Relaxed structures from a DFT study of the coincidence interface of Si-terminated CoSi2(111) with β-Si3N4(0001)

They can include metastable forms and reference structures, such as a clean host or a free molecule. Learned potentials proposed many of the starting structures, and made any amorphous part.

A slab (Co11N32Si46), relaxed in r2SCAN with the first 14 atoms held:
89
Lattice="7.5171 0 0 -3.7586 6.51 0 0 0 32.3398" pbc="T T F"
N 2.362 0.204 24.887
N 6.155 1.948 24.887
Si 0.204 2.644 24.887
N -0.004 4.341 24.887
N 2.748 4.36 24.887
Si -1.577 5.01 24.887
Si 1.362 5.369 24.887
Si 2.389 1.143 26.34
Si 5.328 1.502 26.34
N 1.003 2.151 26.34
N 3.755 2.171 26.34
Si 3.547 3.867 26.34
N -2.403 4.564 26.34
N 1.389 6.307 26.34
Si 2.265 4.658 7.445
Si 0.412 1.403 7.489
Si 4.146 1.41 7.469
Si -1.478 4.689 7.501
Co 6.03 0.302 8.1
Co 0.407 3.577 8.149
Co 4.135 3.591 8.12
Co 2.291 0.349 8.219
Si 6.018 2.495 8.833
Si 0.392 5.734 8.934
Si 4.163 5.75 8.916
Si 2.285 2.518 8.962
Si 6.019 0.29 10.337
Si 0.382 3.594 10.399
Si 4.143 3.605 10.389
Si 2.315 0.335 10.473
Co 5.983 2.446 11.107
Co 0.374 5.682 11.308
Co 4.182 5.772 11.262
Co 2.321 2.585 11.457
Si 0.398 1.45 11.687
Si 4.217 1.317 11.943
Si -1.52 4.564 11.888
Si 2.3 4.875 12.049
Si 6.153 2.154 13.374
Si 3.614 6.381 13.55
Si 2.914 2.864 13.601
Co 0.934 1.982 13.845
Co 1.106 6.383 13.801
Si 0.319 4.285 13.922
Si 2.868 0.711 14.61
Si 4.015 4.511 14.874
Co 4.667 2.243 15.027
N 0.008 4.253 15.831
Si 0.232 2.435 15.96
Si 1.4 5.531 15.961
N 2.405 0.065 16.179
N 6.136 1.974 16.183
N 2.836 4.581 16.173
Si -1.609 4.874 16.2
N 3.743 2.179 17.326
Si 2.38 1.102 17.544
N 1 2.12 17.52
Si 5.335 1.48 17.571
Si 3.539 3.899 17.583
N 1.317 6.293 17.554
N -2.37 4.498 17.684
N 2.383 0.219 19.036
N 6.135 1.91 19.039
Si 0.194 2.608 18.986
N 0.002 4.315 18.97
N 2.752 4.338 19.04
Si 1.36 5.357 19.005
Si -1.556 5.013 19.085
Si 2.38 1.148 20.496
Si 5.332 1.475 20.5
N 0.98 2.142 20.465
N 3.759 2.17 20.451
Si 3.555 3.873 20.505
N -2.397 4.585 20.518
N 1.389 6.276 20.476
Si 0.194 2.631 21.939
N -0.007 4.335 21.932
Si 1.368 5.358 21.948
N 2.371 0.226 21.959
N 6.138 1.93 21.955
N 2.758 4.341 21.96
Si -1.576 5.024 21.971
Si 2.372 1.152 23.429
Si 5.333 1.48 23.428
N 0.978 2.152 23.395
N 3.757 2.171 23.447
Si 3.56 3.877 23.431
N -2.394 4.585 23.409
N 1.399 6.283 23.397

A slab (Co13N32Si50), relaxed in r2SCAN with the first 14 atoms held:
95
Lattice="7.5171 0 0 -3.7586 6.51 0 0 0 32.3398" pbc="T T F"
N 2.362 0.204 24.887
N 6.155 1.948 24.887
Si 0.204 2.644 24.887
N -0.004 4.341 24.887
N 2.748 4.36 24.887
Si -1.577 5.01 24.887
Si 1.362 5.369 24.887
Si 2.389 1.143 26.34
Si 5.328 1.502 26.34
N 1.003 2.151 26.34
N 3.755 2.171 26.34
Si 3.547 3.867 26.34
N -2.403 4.564 26.34
N 1.389 6.307 26.34
Si 6.824 0.922 6.045
Si 4.947 4.188 6.02
Si 3.095 0.934 6.073
Si 1.203 4.209 6.06
Co -0.688 3.104 6.669
Co 3.078 3.117 6.716
Co -2.559 6.35 6.699
Co 1.207 6.359 6.79
Si 1.193 2.016 7.439
Si 4.954 2.033 7.512
Si -0.685 5.266 7.499
Si 3.09 5.278 7.544
Si -0.703 3.096 8.945
Si 3.074 3.131 8.988
Si -2.553 6.356 8.969
Si 1.215 6.365 9.061
Co 1.168 2.022 9.724
Co 4.942 2.067 9.834
Co -0.702 5.23 9.814
Co 3.132 5.291 9.915
Si 3.074 0.911 10.491
Si 1.208 4.199 10.513
Si 4.974 4.193 10.632
Si 6.795 0.968 10.651
Si 1.226 1.978 11.92
Si 4.842 2.065 12.101
Si -0.617 5.212 12.101
Si 3.206 5.363 12.234
Co 3.003 0.775 12.75
Co 1.387 4.212 12.768
Co 6.747 1.084 13.002
Si -0.456 3.247 13.481
Co 5.054 4.198 13.668
Si 1.209 6.316 13.708
Si -2.653 6.429 13.686
Co 1.345 2.119 14.141
Si 2.955 3.695 14.483
Si 5.313 2.113 14.744
Si 3.153 1.173 14.937
Si -1.577 4.989 16.005
Si 0.328 2.598 16.084
N 0.009 4.321 16.098
N 2.737 4.452 16.068
Si 1.315 5.437 16.074
N 2.609 0.157 16.234
N 6.208 2.011 16.212
N 3.769 2.22 17.488
Si 3.544 3.94 17.516
N -2.407 4.636 17.512
Si 2.429 1.14 17.637
Si 5.358 1.531 17.605
N 1.029 2.119 17.608
N 1.416 6.335 17.573
Si 0.216 2.642 19.04
N 0.008 4.344 18.992
N 2.767 4.371 19.007
Si -1.57 5.019 19
Si 1.374 5.384 19.019
N 2.402 0.215 19.075
N 6.148 1.969 19.065
Si 2.39 1.148 20.524
Si 5.334 1.504 20.513
N 0.995 2.154 20.502
N 3.758 2.18 20.482
Si 3.555 3.884 20.477
N -2.392 4.585 20.466
N 1.405 6.302 20.487
N -0.002 4.345 21.936
N 2.766 4.355 21.947
Si -1.579 5.018 21.942
Si 1.374 5.369 21.947
N 2.368 0.22 21.972
N 6.141 1.948 21.97
Si 0.199 2.643 21.958
Si 2.373 1.15 23.433
Si 5.33 1.485 23.43
N 0.983 2.157 23.407
Si 3.561 3.881 23.42
N -2.39 4.583 23.398
N 1.401 6.287 23.402
N 3.754 2.173 23.453

A slab (Co13N32Si50), relaxed in r2SCAN with the first 14 atoms held:
95
Lattice="7.5171 0 0 -3.7586 6.51 0 0 0 32.3398" pbc="T T F"
N 2.366 0.203 24.887
N 6.158 1.947 24.887
Si 0.207 2.643 24.887
N 0 4.34 24.887
N 2.752 4.36 24.887
Si -1.573 5.009 24.887
Si 1.366 5.368 24.887
Si 2.393 1.142 26.34
Si 5.332 1.501 26.34
N 1.007 2.15 26.34
N 3.759 2.17 26.34
Si 3.551 3.867 26.34
N -2.4 4.563 26.34
N 1.393 6.307 26.34
Si 1.923 1.01 5.494
Si 5.673 1.008 5.493
Si 0.041 4.264 5.52
Si 3.8 4.254 5.496
Co 3.799 6.435 6.147
Co -1.832 3.172 6.18
Co 1.916 3.175 6.182
Co 0.038 6.435 6.166
Si 0.043 2.087 6.989
Si 3.8 2.096 6.956
Si -1.843 5.347 6.956
Si 1.921 5.35 6.957
Si -3.72 6.443 8.433
Si 0.034 6.434 8.443
Si -1.826 3.175 8.463
Si 1.914 3.182 8.467
Co 0.048 2.086 9.319
Co 3.803 2.097 9.264
Co -1.847 5.351 9.253
Co 1.917 5.364 9.253
Si 0.039 4.272 10.041
Si 1.917 0.991 10.08
Si 5.691 1.004 10.082
Si 3.789 4.289 10.078
Si 3.803 2.03 11.482
Si -1.86 5.383 11.54
Si 1.907 5.407 11.537
Si 0.053 2.047 11.61
Co 0.026 4.262 12.323
Co 3.766 4.314 12.371
Co 1.945 0.976 12.453
Co 5.689 1.01 12.479
Si 1.876 3.231 12.941
Si -1.813 3.223 12.961
Si -3.701 6.434 13.164
Co 3.781 2.261 13.701
Si 5.328 0.965 14.764
Si 1.98 1.308 14.764
Si 3.973 4.294 14.753
N 0 4.316 15.892
Si 0.292 2.567 16.039
N 2.268 0.187 16.104
N 6.235 1.791 16.069
N 2.818 4.522 16.087
Si -1.631 4.961 16.065
Si 1.337 5.455 16.068
N 3.762 2.178 17.458
Si 3.555 3.895 17.55
Si 2.384 1.135 17.567
Si 5.35 1.483 17.552
N 1.021 2.195 17.59
N -2.351 4.516 17.594
N 1.315 6.289 17.605
N 2.358 0.214 19.031
N 6.153 1.924 19.021
Si 0.205 2.636 19.034
N 0.001 4.333 19.029
N 2.771 4.364 19.021
Si -1.569 5.008 19.04
Si 1.365 5.362 19.043
Si 2.384 1.14 20.495
Si 5.336 1.491 20.489
N 0.991 2.147 20.495
N 3.759 2.168 20.471
Si 3.556 3.873 20.489
N -2.392 4.575 20.497
N 1.401 6.291 20.499
N 2.371 0.218 21.959
N 6.141 1.943 21.955
Si 0.2 2.636 21.953
N 0 4.339 21.951
N 2.764 4.345 21.956
Si -1.575 5.016 21.955
Si 1.375 5.363 21.956
Si 2.377 1.147 23.424
Si 5.335 1.484 23.422
N 0.983 2.149 23.406
Si 3.564 3.877 23.423
N -2.389 4.582 23.406
N 1.406 6.287 23.407
N 3.759 2.169 23.453

A slab (Co11N32Si46), relaxed in r2SCAN with the first 14 atoms held:
89
Lattice="7.5171 0 0 -3.7586 6.51 0 0 0 32.3398" pbc="T T F"
N 2.366 0.203 24.887
N 6.158 1.947 24.887
Si 0.207 2.643 24.887
N 0 4.34 24.887
N 2.752 4.36 24.887
Si -1.573 5.009 24.887
Si 1.366 5.368 24.887
Si 2.393 1.142 26.34
Si 5.332 1.501 26.34
N 1.007 2.15 26.34
N 3.759 2.17 26.34
Si 3.551 3.867 26.34
N -2.4 4.563 26.34
N 1.393 6.307 26.34
Si 2.158 1.406 7.339
Si 5.876 1.406 7.338
Si 4.003 4.659 7.331
Si 0.235 4.647 7.36
Co 0.261 0.342 7.963
Co 4.025 0.297 8.02
Co -1.656 3.568 8.01
Co 2.126 3.578 8.048
Si 0.241 2.502 8.81
Si 3.99 2.468 8.83
Si -1.635 5.747 8.798
Si 2.161 5.748 8.809
Si 0.29 0.37 10.245
Si 4.03 0.269 10.295
Si -1.677 3.56 10.28
Si 2.127 3.559 10.337
Co 3.955 2.403 11.126
Co 0.201 2.512 11.128
Co -1.657 5.738 11.11
Co 2.261 5.751 11.139
Si 5.833 1.429 11.823
Si 0.3 4.713 11.86
Si 2.049 1.417 12.04
Si 4.102 4.475 11.991
Si 2.435 5.624 13.337
Si -1.637 5.722 13.341
Si 0.028 2.662 13.357
Co 0.495 4.945 14.126
Co 4.241 4.616 14.428
Co 1.511 1.352 14.496
Si 5.232 2.471 14.605
Si 2.363 3.392 14.558
Si 3.649 0.614 14.662
N -0.046 4.261 16.016
Si -1.682 5.009 16.013
N 2.507 0.252 16.078
N 6.107 1.962 16.107
Si 0.229 2.467 16.071
N 2.767 4.334 16.091
Si 1.347 5.331 16.141
N 3.77 2.189 17.505
Si 2.408 1.155 17.569
Si 5.338 1.496 17.559
N 0.977 2.096 17.597
Si 3.583 3.887 17.566
N -2.408 4.654 17.571
N 1.397 6.288 17.568
N 2.415 0.229 19.033
N 6.134 1.934 19.03
Si 0.193 2.622 19.039
N 0 4.329 18.983
N 2.763 4.346 19.024
Si -1.566 5.037 19.027
Si 1.372 5.355 19.041
Si 2.394 1.148 20.502
Si 5.332 1.493 20.501
N 0.988 2.141 20.491
N 3.762 2.179 20.487
Si 3.561 3.88 20.497
N -2.39 4.592 20.48
N 1.402 6.29 20.487
N 0.001 4.338 21.931
N 2.376 0.221 21.959
N 6.142 1.94 21.957
Si 0.201 2.635 21.955
N 2.767 4.352 21.955
Si -1.573 5.021 21.951
Si 1.375 5.364 21.955
Si 2.378 1.148 23.43
Si 5.335 1.485 23.429
N 0.985 2.151 23.402
N 3.759 2.172 23.45
Si 3.565 3.879 23.428
N -2.386 4.583 23.399
N 1.402 6.287 23.401

A slab (Co12N32Si48), relaxed in r2SCAN with the first 14 atoms held:
92
Lattice="7.5171 0 0 -3.7586 6.51 0 0 0 32.3398" pbc="T T F"
N 2.362 0.201 24.887
N 6.155 1.945 24.887
Si 0.204 2.641 24.887
N -0.003 4.338 24.887
N 2.749 4.358 24.887
Si -1.576 5.007 24.887
Si 1.362 5.366 24.887
Si 2.39 1.14 26.34
Si 5.328 1.499 26.34
N 1.003 2.148 26.34
N 3.755 2.168 26.34
Si 3.548 3.865 26.34
N -2.403 4.561 26.34
N 1.39 6.304 26.34
Si -0.005 2.163 6.934
Si -1.886 5.427 6.934
Si 1.882 5.424 6.934
Si 3.755 2.168 6.953
Co 1.873 1.089 7.605
Co 5.631 1.077 7.605
Co -0.003 4.338 7.601
Co 3.762 4.338 7.605
Si -1.876 3.249 8.371
Si 1.876 3.261 8.371
Si -0.01 6.504 8.371
Si 3.755 6.508 8.367
Si 1.86 1.11 9.877
Si 5.619 1.055 9.877
Si -0.003 4.338 9.883
Si 3.787 4.338 9.877
Co -1.852 3.212 10.687
Co 1.896 3.299 10.687
Co -0.054 6.502 10.687
Co 3.755 6.508 10.681
Si 3.755 2.168 11.338
Si 0.045 2.152 11.44
Si -1.92 5.389 11.44
Si 1.866 5.472 11.44
Si -1.78 3.099 12.94
Si 1.958 3.418 12.94
Si -0.188 6.496 12.94
Si 3.755 6.508 13.033
Co 3.755 2.168 13.605
Co 0.272 2.149 13.779
Co -2.037 5.194 13.779
Co 1.755 5.671 13.779
Si -0.003 4.338 14.18
Si 1.966 0.905 14.538
Si 5.744 1.249 14.538
Si 3.557 4.349 14.538
Si 0.163 2.527 16.046
N -0.003 4.338 16.037
Si -1.654 5.1 16.046
Si 1.482 5.387 16.046
N 2.343 0.287 16.152
N 6.091 1.885 16.152
N 2.833 4.332 16.152
Si 2.369 1.185 17.599
Si 5.3 1.459 17.599
N 0.969 2.171 17.552
N 3.755 2.168 17.581
Si 3.597 3.86 17.599
N -2.365 4.579 17.552
N 1.387 6.263 17.552
N 2.354 0.226 19.036
N 6.137 1.925 19.036
Si 0.184 2.636 19.024
N -0.003 4.338 18.997
N 2.775 4.352 19.036
Si -1.57 5.027 19.024
Si 1.377 5.35 19.024
Si 2.38 1.145 20.506
Si 5.329 1.488 20.506
N 0.986 2.153 20.48
N 3.755 2.168 20.502
Si 3.557 3.871 20.506
N -2.39 4.574 20.48
N 1.394 6.287 20.48
N -0.003 4.338 21.936
N 2.361 0.217 21.96
N 6.143 1.936 21.96
Si 0.198 2.636 21.95
N 2.763 4.351 21.96
Si -1.578 5.014 21.95
Si 1.37 5.363 21.95
Si 2.373 1.146 23.429
Si 5.331 1.482 23.429
N 0.982 2.151 23.4
Si 3.561 3.876 23.429
N -2.39 4.578 23.4
N 1.398 6.285 23.4
N 3.755 2.168 23.453

A slab (Co20N32Si64), relaxed in r2SCAN with the first 26 atoms held:
116
Lattice="7.5171 0 0 -3.7586 6.51 0 0 0 38.7842" pbc="T T F"
Si 0.152 2.647 18.423
N -0.005 4.34 18.426
Si -1.549 5.05 18.423
Si 1.383 5.322 18.423
N 2.366 0.246 18.469
N 6.114 1.929 18.469
N 2.782 4.334 18.469
N 0.916 2.175 19.864
N -2.34 4.625 19.864
N 1.41 6.219 19.864
Si 2.267 1.124 19.98
Si 5.403 1.404 19.98
N 3.754 2.17 19.98
Si 3.592 3.98 19.98
Si 0.193 2.17 21.484
Si -1.982 5.253 21.484
Si 1.775 5.595 21.484
Si 3.754 2.17 21.844
Co 1.992 0.844 22.244
Co 5.783 1.307 22.244
Co 3.487 4.358 22.244
Co -0.005 4.34 22.418
Si 7.512 0 22.998
Si 3.925 0.005 23.094
Si 1.794 3.104 23.094
Si 5.543 3.4 23.094
Si -1.763 3.099 6.547
Si 1.949 3.437 6.547
Si -0.2 6.483 6.547
Si 7.512 0 6.819
Co 3.754 2.17 7.002
Co 0.251 2.166 7.367
Co -2.015 5.205 7.367
Co 1.749 5.648 7.367
Si -0.005 4.34 7.711
Si 2.019 0.967 8.111
Si 5.663 1.268 8.111
Si 3.58 4.273 8.111
Si 0.136 2.534 9.61
N -0.005 4.34 9.603
Si -1.639 5.12 9.61
Si 1.488 5.364 9.61
N 2.334 0.306 9.731
N 6.078 1.872 9.731
N 2.85 4.331 9.731
N 0.959 2.181 11.12
N -2.356 4.585 11.12
N 1.383 6.253 11.12
Si 2.359 1.195 11.174
Si 5.295 1.449 11.174
N 3.754 2.17 11.18
Si 3.607 3.864 11.174
N 2.347 0.231 12.615
N 6.136 1.92 12.615
Si 0.179 2.638 12.591
N -0.005 4.34 12.586
N 2.779 4.357 12.615
Si -1.57 5.031 12.591
Si 1.377 5.349 12.591
Si 2.378 1.147 14.078
Si 5.327 1.49 14.078
N 0.985 2.156 14.055
N 3.754 2.17 14.09
Si 3.556 3.872 14.078
N -2.391 4.575 14.055
N 1.392 6.288 14.055
N 2.356 0.22 15.54
N 6.141 1.934 15.54
Si 0.195 2.637 15.516
N -0.005 4.34 15.514
N 2.764 4.355 15.54
Si -1.579 5.018 15.516
Si 1.37 5.364 15.516
Si 2.374 1.157 17.001
Si 5.321 1.481 17.001
N 0.975 2.153 16.981
N 3.754 2.17 17.017
Si 3.567 3.871 17.001
N -2.388 4.584 16.981
N 1.398 6.282 16.981
Si 1.887 1.029 24.588
Si 5.675 1.123 24.588
Si 3.699 4.356 24.588
Si -0.005 4.34 24.678
Co 3.808 0.008 25.352
Co 7.512 0 25.354
Co 1.855 3.203 25.352
Co 5.599 3.297 25.352
Si -0.037 2.169 26.141
Si 3.754 2.17 26.134
Si 1.891 5.396 26.141
Si -1.868 5.453 26.141
Si 7.512 0 27.662
Si 1.869 3.245 27.66
Si 5.628 3.265 27.66
Si 0.007 6.509 27.66
Co -0.014 2.169 28.431
Co 3.754 2.17 28.428
Co -1.88 5.432 28.431
Co 1.879 5.417 28.431
Si 1.871 1.088 29.236
Si 5.632 1.08 29.236
Si -0.005 4.34 29.242
Si 3.758 4.341 29.236
Si -0.01 2.17 30.734
Si 3.754 2.17 30.737
Si -1.881 5.429 30.734
Si 1.876 5.42 30.734
Co 1.872 1.089 31.519
Co 5.63 1.081 31.519
Co -0.005 4.34 31.527
Co 3.759 4.339 31.519
Si 3.75 0.001 32.19
Si 7.512 0 32.179
Si 1.877 3.257 32.19
Si 5.634 3.251 32.19

A periodic cell (Co20N32Si64), relaxed in r2SCAN with the first 26 atoms held:
116
Lattice="7.5171 0 0 -3.7586 6.51 0 3.7586 -2.17 27.2728" pbc="T T T"
Si 5.536 0.914 0.739
Si 1.776 1.257 0.739
Si 3.953 4.342 0.739
Si -0.004 4.341 1.099
Co 3.488 0.019 1.499
Co 5.752 3.015 1.499
Co 2.025 3.478 1.499
Co 7.513 0.001 1.673
Si 0.167 2.176 2.349
Si 3.755 2.171 2.253
Si -1.964 5.275 2.349
Si 1.785 5.571 2.349
Si 9.728 -1.459 24.951
Si 5.142 -1.187 24.951
N 2.367 0.247 24.997
N 6.115 1.931 24.997
Si 7.67 2.648 24.951
N -0.004 4.341 24.954
N 2.783 4.335 24.997
N 8.937 -1.884 26.392
N 5.17 -0.29 26.392
N 8.434 2.176 26.392
Si 2.268 1.125 26.509
Si 5.404 1.406 26.509
N 3.755 2.171 26.508
Si 3.593 3.982 26.509
Si 3.704 0.018 3.838
Si 5.645 3.203 3.838
Si 1.916 3.291 3.838
Si 7.513 0.001 3.933
Co 0.047 2.18 4.608
Co 3.755 2.171 4.607
Co -1.9 5.378 4.608
Co 1.842 5.465 4.608
Si 1.891 1.06 5.398
Si 5.648 1.112 5.398
Si -0.004 4.341 5.389
Si 3.725 4.34 5.398
Si 0.001 2.17 6.915
Si 3.755 2.171 6.911
Si -1.885 5.422 6.915
Si 1.874 5.43 6.915
Co 1.876 1.086 7.689
Co 5.634 1.086 7.689
Co -0.004 4.341 7.689
Co 3.755 4.341 7.689
Si 3.751 0.001 8.463
Si 7.513 0.001 8.467
Si 1.878 3.259 8.463
Si 5.636 3.252 8.463
Si 1.86 1.111 9.98
Si 5.62 1.059 9.98
Si -0.004 4.341 9.989
Si 3.785 4.342 9.98
Co 3.704 -0.009 10.77
Co 7.513 0.001 10.772
Co 5.668 3.217 10.77
Co 1.893 3.305 10.77
Si 3.755 2.171 11.445
Si 0.047 2.153 11.54
Si -1.924 5.39 11.54
Si 1.865 5.479 11.54
Si 3.584 -0.005 13.028
Si 5.725 3.11 13.028
Si 1.956 3.407 13.028
Si 7.513 0.001 13.124
Co 3.755 2.171 13.704
Co 5.517 -0.843 13.879
Co 0.264 2.152 13.879
Co 5.484 5.203 13.879
Si -0.004 4.341 14.279
Si 1.976 0.915 14.638
Si 5.732 1.258 14.638
Si 3.557 4.339 14.638
Si 5.243 -1.124 16.142
Si 0.157 2.53 16.142
N -0.004 4.341 16.143
Si 5.865 5.107 16.142
N 2.342 0.292 16.258
N 6.088 1.887 16.258
N 2.834 4.334 16.258
N 5.145 -0.246 17.654
Si 2.367 1.189 17.7
Si 5.299 1.46 17.7
N 0.967 2.175 17.654
N 3.755 2.171 17.698
Si 3.599 3.863 17.7
N 5.153 4.583 17.654
Si 9.705 -1.481 19.121
Si 5.135 -1.156 19.121
N 2.352 0.229 19.142
N 6.138 1.927 19.142
Si 7.701 2.639 19.121
N -0.004 4.341 19.109
N 2.775 4.357 19.142
N 5.153 -0.219 20.584
Si 2.381 1.146 20.606
Si 5.329 1.493 20.606
N 0.987 2.155 20.584
N 3.755 2.171 20.612
Si 3.555 3.873 20.606
N 5.126 4.576 20.584
Si 9.698 -1.491 22.045
Si 5.129 -1.145 22.045
Si 7.713 2.638 22.045
N -0.004 4.341 22.039
N 2.358 0.221 22.067
N 6.142 1.936 22.067
N 2.765 4.356 22.067
N 5.158 -0.227 23.509
Si 2.375 1.158 23.53
Si 5.322 1.483 23.53
N 0.977 2.154 23.509
N 3.755 2.171 23.543
Si 3.567 3.872 23.53
N 5.13 4.585 23.509

A slab (Co20N32Si64), relaxed in r2SCAN with the first 26 atoms held:
116
Lattice="7.5171 0 0 -3.7586 6.51 0 0 0 38.7689" pbc="T T F"
Si 0.153 2.648 15.309
N -0.004 4.341 15.312
Si -1.548 5.051 15.309
Si 1.384 5.323 15.309
N 2.367 0.247 15.355
N 6.115 1.93 15.355
N 2.783 4.335 15.355
N 0.917 2.176 16.75
N -2.339 4.626 16.75
N 1.411 6.22 16.75
Si 2.268 1.125 16.867
Si 5.404 1.406 16.867
N 3.755 2.171 16.866
Si 3.593 3.981 16.867
Si 0.194 2.171 18.37
Si -1.981 5.254 18.37
Si 1.776 5.597 18.37
Si 3.755 2.171 18.73
Co 1.993 0.845 19.13
Co 5.784 1.308 19.13
Co 3.488 4.359 19.13
Co -0.004 4.341 19.304
Si 7.513 0.001 19.884
Si 3.926 0.006 19.98
Si 1.795 3.105 19.98
Si 5.544 3.401 19.98
N -0.004 4.341 6.296
N 2.316 0.265 6.522
N 6.125 1.878 6.522
N 2.823 4.369 6.522
Si -0.029 2.67 6.776
Si -1.438 5.198 6.776
Si 1.456 5.154 6.776
Si 2.369 1.163 7.942
Si 5.32 1.474 7.942
Si 3.575 3.875 7.942
N 3.755 2.171 7.984
N 1.012 2.252 8.042
N -2.321 4.506 8.042
N 1.298 6.265 8.042
N 2.315 0.241 9.47
N 6.145 1.889 9.47
Si 0.178 2.627 9.521
N -0.004 4.341 9.477
N 2.804 4.382 9.47
Si -1.579 5.04 9.521
Si 1.389 5.355 9.521
Si 2.382 1.146 10.941
Si 5.329 1.494 10.941
N 3.755 2.171 10.946
Si 3.554 3.872 10.941
N 0.991 2.161 10.962
N -2.389 4.569 10.962
N 1.386 6.292 10.962
N 2.36 0.224 12.415
N 6.138 1.937 12.415
Si 0.191 2.637 12.415
N -0.004 4.341 12.405
N 2.766 4.352 12.415
Si -1.576 5.023 12.415
Si 1.374 5.361 12.415
Si 2.376 1.156 13.883
Si 5.322 1.484 13.883
N 0.976 2.151 13.871
N 3.755 2.171 13.896
Si 3.565 3.872 13.883
N -2.39 4.587 13.871
N 1.403 6.284 13.871
Si 1.887 1.029 21.466
Si 5.677 1.124 21.466
Si 3.7 4.359 21.466
Si -0.004 4.341 21.562
Co 3.81 0.01 22.242
Co 7.513 0.001 22.242
Co 1.856 3.204 22.242
Co 5.599 3.299 22.242
Si -0.037 2.169 23.023
Si 3.755 2.171 23.016
Si 1.893 5.398 23.023
Si -1.868 5.455 23.023
Si 7.513 0.001 24.55
Si 3.763 0.002 24.551
Si 1.872 3.248 24.551
Si 5.629 3.263 24.551
Co -0.012 2.17 25.314
Co 3.755 2.171 25.314
Co -1.88 5.433 25.314
Co 1.88 5.419 25.314
Si 1.872 1.088 26.092
Si 5.634 1.081 26.092
Si -0.004 4.341 26.095
Si 3.759 4.343 26.092
Si -0.006 2.17 27.615
Si 3.755 2.171 27.62
Si -1.883 5.428 27.615
Si 1.877 5.424 27.615
Co 1.876 1.089 28.39
Co 5.632 1.084 28.39
Co -0.004 4.341 28.39
Co 3.757 4.339 28.39
Si 3.753 0 29.19
Si 7.513 0.001 29.19
Si 1.876 3.258 29.19
Si 5.636 3.254 29.19
Si 1.875 1.086 30.693
Si 5.634 1.085 30.693
Si -0.004 4.341 30.693
Si 3.755 4.341 30.693
Co 3.754 0.001 31.473
Co 7.513 0.001 31.474
Co 1.876 3.256 31.473
Co 5.634 3.255 31.473
Si -0.003 2.171 32.136
Si 3.755 2.171 32.132
Si -1.883 5.425 32.136
Si 1.875 5.426 32.136
